Relaxed structures: R3m NiS(10-11) on Cmc21 Si2N2O(010)

3 cells of NiS(10-11) on 2 of Si2N2O(010), with [1-210] along [001]; the film is strained by +2.4% and +1.1% in the plane and −1.3% along its normal. The learned potential PET-MAD placed the film on the substrate, for up to three pairs of terminations. DFT then relaxed up to 6 Å on each side of the interface, with the rest of the substrate held and the rest of the film rigid, and the same atoms of each slab alone.

The interface (56 N, 36 Ni, 28 O, 36 S and 56 Si atoms), relaxed in r2SCAN+rVV10:
212
Lattice="-9.6977 0 0 -4.8488 -8.8743 0 0 0 43.2" pbc="T T F"
O -9.278 -4.438 6.841
O -4.429 -4.438 6.841
N -11.4 -6.299 6.857
N -6.551 -6.299 6.857
N -6.549 -2.571 6.852
N -1.7 -2.571 6.852
Si -9.896 -5.891 7.213
Si -5.048 -5.891 7.213
Si -9.896 -2.983 7.212
Si -5.047 -2.983 7.212
O -7.172 0.001 7.749
O -2.323 0.001 7.749
Si -12.106 -7.269 8.02
Si -7.257 -7.269 8.02
Si -7.256 -1.605 8.019
Si -2.407 -1.605 8.019
N -8.926 -6.816 8.237
N -4.077 -6.816 8.237
N -8.926 -2.057 8.235
N -4.077 -2.057 8.235
N -11.377 -6.979 9.604
N -6.528 -6.979 9.604
N -6.528 -1.897 9.604
N -1.679 -1.897 9.604
Si -9.7 -7.303 9.732
Si -4.851 -7.303 9.732
Si -9.699 -1.571 9.73
Si -4.85 -1.571 9.73
O -9.392 0 9.974
O -4.543 0 9.974
O -11.881 -4.438 10.474
O -7.032 -4.438 10.474
Si -12.12 -6.017 10.818
Si -7.271 -6.017 10.818
Si -7.271 -2.859 10.818
Si -2.422 -2.859 10.818
N -8.947 -6.378 10.974
N -4.098 -6.378 10.974
N -8.947 -2.494 10.974
N -4.098 -2.494 10.974
N -11.373 -6.367 12.335
N -6.524 -6.367 12.335
N -6.524 -2.507 12.335
N -1.675 -2.507 12.335
Si -9.699 -6.005 12.483
Si -4.85 -6.005 12.483
Si -9.699 -2.869 12.483
Si -4.85 -2.869 12.483
O -9.443 -4.437 12.823
O -4.594 -4.437 12.823
O -7.019 0 13.227
O -2.17 0 13.227
Si -12.123 -7.306 13.567
Si -7.274 -7.306 13.567
Si -7.274 -1.568 13.567
Si -2.425 -1.568 13.567
N -8.948 -6.944 13.715
N -4.1 -6.944 13.715
N -8.948 -1.93 13.715
N -4.1 -1.93 13.715
N -11.373 -6.944 15.08
N -6.524 -6.944 15.08
N -6.524 -1.93 15.08
N -1.675 -1.93 15.08
Si -9.699 -7.306 15.227
Si -4.85 -7.306 15.227
Si -9.699 -1.568 15.227
Si -4.85 -1.568 15.227
O -9.443 0 15.568
O -4.594 0 15.568
O -11.867 -4.437 15.972
O -7.019 -4.437 15.972
Si -12.123 -6.005 16.312
Si -7.274 -6.005 16.312
Si -7.274 -2.869 16.312
Si -2.425 -2.869 16.312
N -8.948 -6.367 16.459
N -4.1 -6.367 16.459
N -8.949 -2.507 16.459
N -4.1 -2.507 16.459
N -11.373 -6.367 17.825
N -6.524 -6.367 17.825
N -6.524 -2.507 17.825
N -1.675 -2.507 17.825
Si -9.699 -6.005 17.972
Si -4.85 -6.005 17.972
Si -9.699 -2.869 17.972
Si -4.85 -2.869 17.972
O -9.443 -4.437 18.312
O -4.594 -4.437 18.312
O -7.019 0 18.716
O -2.17 0 18.716
Si -12.123 -7.306 19.057
Si -7.274 -7.306 19.057
Si -7.274 -1.568 19.057
Si -2.425 -1.568 19.057
N -8.948 -6.944 19.204
N -4.1 -6.944 19.204
N -8.948 -1.93 19.204
N -4.1 -1.93 19.204
N -11.387 -6.939 20.57
N -6.523 -6.93 20.558
N -6.506 -1.938 20.568
N -1.674 -1.907 20.573
Si -9.711 -7.303 20.707
Si -4.855 -7.303 20.719
Si -9.693 -1.552 20.709
Si -4.839 -1.565 20.739
O -14.3 -8.866 21.051
O -9.442 -8.866 21.062
O -11.979 -4.404 21.296
O -6.966 -4.434 21.537
Si -12.174 -5.948 21.743
Si -7.276 -6.006 21.793
Si -7.234 -2.86 21.821
Si -2.442 -2.863 21.778
N -8.954 -6.338 21.904
N -8.9 -2.465 21.929
N -4.125 -6.392 21.987
N -4.101 -2.467 22.03
N -6.577 -6.512 23.302
N -11.393 -6.155 23.255
N -1.625 -2.563 23.268
Si -9.707 -5.938 23.41
Si -9.631 -2.83 23.444
N -6.512 -2.43 23.361
Si -4.893 -6.096 23.53
O -12.162 -8.721 23.607
Si -4.849 -2.897 23.564
O -9.261 -4.399 23.691
O -4.834 -4.5 23.781
Si -7.419 -1.314 24.3
O -2.356 -0.11 24.265
Si -7.54 -7.415 24.404
Si -12.118 -7.258 24.357
Si -2.401 -1.711 24.548
N -9.153 -6.974 24.646
N -8.993 -1.837 24.693
N -4.014 -6.857 24.805
N -3.948 -2.281 24.892
Ni -10.549 -7.343 26.038
S -6.104 -0.723 26.022
S -10.673 -3.913 26.061
Ni -10.367 -1.794 26.118
S -6.551 -6.823 26.233
Ni -4.472 -7.128 26.636
Ni -4.528 -2.062 26.748
Ni -5.709 -4.968 26.821
Ni -11.877 -5.099 27.282
Ni -9.385 -5.117 27.292
S -12.165 -7.222 27.507
Ni -7.033 -2.068 27.452
S -2.327 -1.342 27.483
S -4.049 -4.034 27.749
S -7.417 -4.136 27.778
Ni -7.106 -8.099 27.88
S -9.079 -7.26 27.899
S -8.987 -1.25 27.859
S -5.268 -7.38 28.719
S -5.405 -1.578 28.799
S -10.603 -4.541 28.972
Ni -10.569 -2.234 29.149
Ni -10.562 -8.231 29.225
Ni -5.644 -5.28 29.299
Ni -9.307 -6.144 29.94
Ni -6.927 -3.211 29.89
Ni -4.385 -3.193 29.932
Ni -9.288 -0.212 29.89
Ni -11.812 -6.122 29.976
Ni -2.194 -0.244 30.105
S -12.201 -8.196 30.697
S -7.332 -5.234 30.724
S -8.897 -2.267 30.716
S -2.458 -2.327 30.708
S -8.894 -8.188 30.761
S -4.008 -5.221 30.757
S -5.676 -8.591 31.726
S -10.524 -5.633 31.726
S -5.676 -2.675 31.726
Ni -5.677 -6.333 31.977
Ni -10.526 -3.375 31.977
Ni -5.677 -0.417 31.977
Ni -11.787 -7.28 32.866
Ni -9.265 -7.281 32.867
Ni -6.938 -4.322 32.866
Ni -4.416 -4.323 32.867
Ni -9.265 -1.365 32.867
Ni -2.089 -1.364 32.866
S -7.252 -6.448 33.538
S -4.103 -6.446 33.542
S -8.952 -3.488 33.542
S -2.403 -3.49 33.538
S -7.252 -0.532 33.538
S -4.103 -0.53 33.542
S -10.528 -6.694 34.717
S -5.679 -3.736 34.717
S -0.83 -0.778 34.717
Ni -5.677 -7.351 35.018
Ni -10.526 -4.393 35.018
Ni -5.677 -1.434 35.018
Ni -11.965 -8.252 35.452
Ni -9.093 -8.253 35.457
Ni -7.116 -5.294 35.452
Ni -4.245 -5.295 35.457
Ni -9.093 -2.337 35.457
Ni -2.268 -2.336 35.452
S -13.604 -7.184 36.41
S -7.45 -7.186 36.408
S -8.755 -4.226 36.41
S -2.601 -4.228 36.408
S -7.45 -1.269 36.408
S -3.906 -1.268 36.41

The strained slab of R3m NiS(10-11) alone (36 Ni and 36 S atoms), relaxed in r2SCAN+rVV10:
72
Lattice="-9.6977 0 0 -4.8488 -8.8743 0 0 0 24" pbc="T T F"
S -5.685 -8.295 6.604
S -10.534 -5.338 6.604
S -5.685 -2.379 6.604
Ni -5.689 -6.607 7.86
Ni -10.537 -3.649 7.859
Ni -5.689 -0.691 7.86
Ni -14.131 -8.854 8.307
Ni -6.937 -8.855 8.302
S -12.09 -8.074 8.255
S -8.98 -8.074 8.267
Ni -11.786 -5.897 8.302
Ni -9.282 -5.896 8.307
S -7.242 -5.116 8.255
S -4.131 -5.116 8.268
Ni -6.937 -2.938 8.302
Ni -4.433 -2.938 8.307
S -8.98 -2.158 8.267
S -2.392 -2.158 8.255
S -5.68 -7.772 9.798
S -10.529 -4.814 9.798
S -5.68 -1.855 9.797
Ni -10.53 -8.353 9.966
Ni -5.681 -5.395 9.967
Ni -10.53 -2.437 9.966
Ni -11.794 -6.19 10.967
Ni -9.265 -6.186 10.963
Ni -6.945 -3.232 10.967
Ni -4.416 -3.228 10.963
Ni -9.265 -0.27 10.963
Ni -2.096 -0.274 10.967
S -12.129 -8.295 11.536
S -8.926 -8.293 11.537
S -7.28 -5.337 11.536
S -4.077 -5.335 11.538
S -8.926 -2.377 11.537
S -2.432 -2.379 11.536
S -5.68 -8.575 12.672
S -10.529 -5.617 12.672
S -5.68 -2.659 12.672
Ni -5.681 -6.318 12.923
Ni -10.53 -3.36 12.923
Ni -5.681 -0.402 12.923
Ni -11.791 -7.264 13.812
Ni -9.269 -7.266 13.814
Ni -6.942 -4.306 13.812
Ni -4.42 -4.308 13.814
Ni -9.269 -1.349 13.814
Ni -2.093 -1.348 13.812
S -7.257 -6.432 14.485
S -4.107 -6.431 14.488
S -8.956 -3.473 14.488
S -2.408 -3.474 14.485
S -7.257 -0.516 14.485
S -4.108 -0.514 14.488
S -10.532 -6.678 15.664
S -5.684 -3.72 15.664
S -0.835 -0.762 15.664
Ni -5.682 -7.335 15.964
Ni -10.531 -4.377 15.964
Ni -5.682 -1.419 15.964
Ni -11.97 -8.237 16.399
Ni -9.098 -8.238 16.404
Ni -7.121 -5.279 16.399
Ni -4.249 -5.279 16.404
Ni -9.098 -2.321 16.404
Ni -2.272 -2.321 16.399
S -13.608 -7.169 17.356
S -7.454 -7.17 17.355
S -8.759 -4.211 17.356
S -2.606 -4.212 17.355
S -7.454 -1.254 17.355
S -3.91 -1.253 17.356

The interface (56 N, 36 Ni, 28 O, 36 S and 56 Si atoms), relaxed in r2SCAN+rVV10:
212
Lattice="-9.6977 0 0 -4.8488 -8.8743 0 0 0 43.2" pbc="T T F"
O -11.606 -8.872 6.608
O -6.757 -8.872 6.608
N -8.96 -7.148 7.151
N -4.111 -7.148 7.151
N -8.959 -1.725 7.151
N -4.11 -1.725 7.151
Si -12.264 -7.533 7.281
Si -7.415 -7.533 7.281
Si -7.413 -1.339 7.278
Si -2.564 -1.339 7.278
N -11.347 -6.918 8.525
N -6.498 -6.918 8.525
N -6.497 -1.954 8.523
N -1.649 -1.954 8.523
Si -9.667 -7.328 8.659
Si -4.818 -7.328 8.659
Si -9.666 -1.543 8.659
Si -4.817 -1.543 8.659
O -14.429 -8.873 9.219
O -9.58 -8.873 9.219
O -11.83 -4.436 9.412
O -6.981 -4.436 9.412
Si -12.13 -5.982 9.765
Si -7.281 -5.982 9.765
Si -7.281 -2.89 9.765
Si -2.433 -2.89 9.765
N -8.947 -6.341 9.892
N -4.098 -6.341 9.892
N -8.948 -2.53 9.893
N -4.099 -2.53 9.893
N -11.372 -6.362 11.263
N -6.524 -6.362 11.263
N -6.523 -2.512 11.262
N -1.674 -2.512 11.262
Si -9.698 -6.002 11.407
Si -4.849 -6.002 11.407
Si -9.698 -2.872 11.407
Si -4.849 -2.872 11.407
O -9.451 -4.437 11.764
O -4.603 -4.437 11.764
O -7.019 0 12.148
O -2.17 0 12.148
Si -12.123 -7.306 12.488
Si -7.274 -7.306 12.488
Si -7.274 -1.568 12.488
Si -2.425 -1.568 12.488
N -8.948 -6.944 12.636
N -4.1 -6.944 12.636
N -8.948 -1.93 12.636
N -4.1 -1.93 12.636
N -11.373 -6.944 14.001
N -6.524 -6.944 14.001
N -6.524 -1.93 14.001
N -1.675 -1.93 14.001
Si -9.699 -7.306 14.148
Si -4.85 -7.306 14.148
Si -9.699 -1.568 14.148
Si -4.85 -1.568 14.148
O -9.443 0 14.489
O -4.594 0 14.489
O -11.867 -4.437 14.892
O -7.019 -4.437 14.892
Si -12.123 -6.005 15.233
Si -7.274 -6.005 15.233
Si -7.274 -2.869 15.233
Si -2.425 -2.869 15.233
N -8.948 -6.367 15.38
N -4.1 -6.367 15.38
N -8.949 -2.507 15.38
N -4.1 -2.507 15.38
N -11.373 -6.367 16.745
N -6.524 -6.367 16.745
N -6.524 -2.507 16.745
N -1.675 -2.507 16.745
Si -9.699 -6.005 16.893
Si -4.85 -6.005 16.893
Si -9.699 -2.869 16.893
Si -4.85 -2.869 16.893
O -9.443 -4.437 17.233
O -4.594 -4.437 17.233
O -7.019 0 17.637
O -2.17 0 17.637
Si -12.123 -7.306 17.977
Si -7.274 -7.306 17.977
Si -7.274 -1.568 17.977
Si -2.425 -1.568 17.977
N -8.948 -6.944 18.125
N -4.1 -6.944 18.125
N -8.948 -1.93 18.125
N -4.1 -1.93 18.125
N -11.373 -6.944 19.49
N -6.524 -6.944 19.49
N -6.524 -1.93 19.49
N -1.675 -1.93 19.49
Si -9.699 -7.306 19.638
Si -4.85 -7.306 19.638
Si -9.699 -1.568 19.638
Si -4.85 -1.568 19.638
O -9.44 -0.001 19.989
O -4.595 0 19.968
O -7.014 -4.461 20.373
O -11.87 -4.424 20.366
Si -12.126 -5.988 20.706
Si -7.277 -6.022 20.745
Si -7.263 -2.892 20.712
Si -2.436 -2.861 20.722
N -8.945 -2.536 20.832
N -8.946 -6.394 20.894
N -4.106 -6.35 20.851
N -4.099 -2.486 20.893
N -11.367 -6.349 22.216
N -6.507 -2.543 22.221
N -1.685 -2.502 22.236
N -6.545 -6.355 22.285
Si -9.707 -2.879 22.331
Si -9.694 -6.003 22.404
Si -4.868 -5.997 22.358
Si -4.84 -2.881 22.414
O -4.552 -4.451 22.708
O -9.462 -4.431 22.696
O -7.028 -0.017 23
O -7.174 -8.857 23.088
Si -12.127 -7.342 23.372
Si -7.248 -1.584 23.441
N -4.111 -7.006 23.523
N -8.943 -1.916 23.505
Si -2.446 -1.557 23.456
Si -7.294 -7.29 23.558
N -8.975 -6.871 23.713
N -4.106 -1.97 23.702
N -11.463 -6.928 24.934
N -1.554 -1.882 24.94
Si -4.794 -7.411 25.02
N -6.611 -1.889 24.974
N -6.462 -7.157 25.074
Si -9.513 -1.697 25.084
Si -4.961 -1.589 25.191
Si -9.728 -7.164 25.264
O -9.643 -8.822 25.497
O -9.318 -0.089 25.471
S -8.048 -4.438 25.877
S -4.759 -4.461 26.132
S -12.557 -6.874 26.256
S -2.337 -1.423 26.398
Ni -7.812 -2.288 26.474
Ni -7.45 -7.976 26.629
Ni -6.504 -5.664 26.857
Ni -8.982 -5.977 27.127
Ni -2.959 -4.934 27.082
Ni -4.106 -2.629 27.113
Ni -13.537 -8.722 27.433
Ni -11.031 -8.74 27.553
Ni -11.165 -2.871 27.795
S -5.698 -7.504 27.988
S -6.011 -1.986 27.992
S -10.797 -4.982 28.084
S -9.183 -2.01 28.092
S -9.062 -7.895 28.169
S -7.491 -5.246 28.895
S -12.365 -8.227 29.148
S -3.064 -2.283 29.097
Ni -7.548 -3.049 29.396
Ni -2.744 -0.116 29.502
Ni -12.246 -6.08 29.582
Ni -6.237 -6.838 30.072
Ni -8.726 -6.87 30.17
Ni -11.101 -3.96 30.157
Ni -6.264 -0.975 30.159
Ni -8.763 -0.945 30.208
Ni -3.953 -3.868 30.312
S -4.317 -5.923 30.84
S -5.884 -3.031 30.941
S -0.994 -0.022 30.894
S -10.616 -5.94 31.026
S -9.152 -3.017 30.953
S -4.322 -0.03 31.015
S -7.456 -6.354 31.959
S -2.607 -3.396 31.959
S -7.456 -0.438 31.959
Ni -12.306 -7.054 32.209
Ni -7.457 -4.096 32.209
Ni -2.608 -1.138 32.209
Ni -8.718 -8.001 33.098
Ni -6.196 -8.002 33.1
Ni -11.045 -5.044 33.1
Ni -3.869 -5.042 33.098
Ni -8.718 -2.084 33.098
Ni -6.196 -2.086 33.1
S -10.732 -7.167 33.774
S -4.183 -7.168 33.771
S -9.032 -4.21 33.771
S -5.883 -4.209 33.774
S -4.183 -1.252 33.771
S -1.034 -1.251 33.774
S -7.459 -7.415 34.95
S -2.61 -4.456 34.95
S -7.459 -1.498 34.95
Ni -12.306 -8.071 35.25
Ni -7.457 -5.113 35.25
Ni -2.608 -2.155 35.25
Ni -10.873 -6.016 35.69
Ni -4.048 -6.015 35.685
Ni -8.896 -3.057 35.685
Ni -6.025 -3.058 35.69
Ni -4.048 -0.099 35.685
Ni -1.176 -0.1 35.69
S -10.535 -7.905 36.642
S -4.381 -7.906 36.641
S -9.23 -4.948 36.641
S -5.686 -4.947 36.642
S -10.535 -1.989 36.642
S -4.381 -1.99 36.641
